Relaxed structures from a DFT study of these cases:
- the sublimation Mo2Cl10(s) → Mo2Cl10(g); molecular crystal, 4 formula units per primitive cell
- the sublimation 1/2 Mo2Cl10(s) → MoCl5(g); molecular crystal, 4 formula units per primitive cell
- gaseous Mo2Cl10 in the saturated vapor over solid Mo2Cl10; molecular crystal, 4 formula units per primitive cell
- gaseous MoCl5 in the saturated vapor over solid Mo2Cl10; molecular crystal, 4 formula units per primitive cell
- gaseous MoCl5, the monomer of Mo2Cl10; 4 formula units per primitive cell

They can include metastable forms, forms that only their symmetry keeps from distorting, and reference structures, such as a clean host or a free molecule. Many lattices were held, and may come from another functional.

The crystal (Mo2Cl10, net moment 8 μB), relaxed in rev-vdW-DF2 with the lattice free:
{"group": "Pnma", "cell": {"a": 11.345, "b": 17.553, "c": 6.021}, "sites": [["Cl", "4c", 0.0081, 0.25, 0.2469], ["Cl", "4c", 0.2408, 0.25, 0.9288], ["Cl", "8d", 0.0022, 0.056, 0.2541], ["Cl", "8d", 0.0055, 0.1536, 0.7835], ["Cl", "8d", 0.2408, 0.1531, 0.3927], ["Cl", "8d", 0.245, 0.0559, 0.9205], ["Mo", "8d", 0.1239, 0.1405, 0.0875]]}
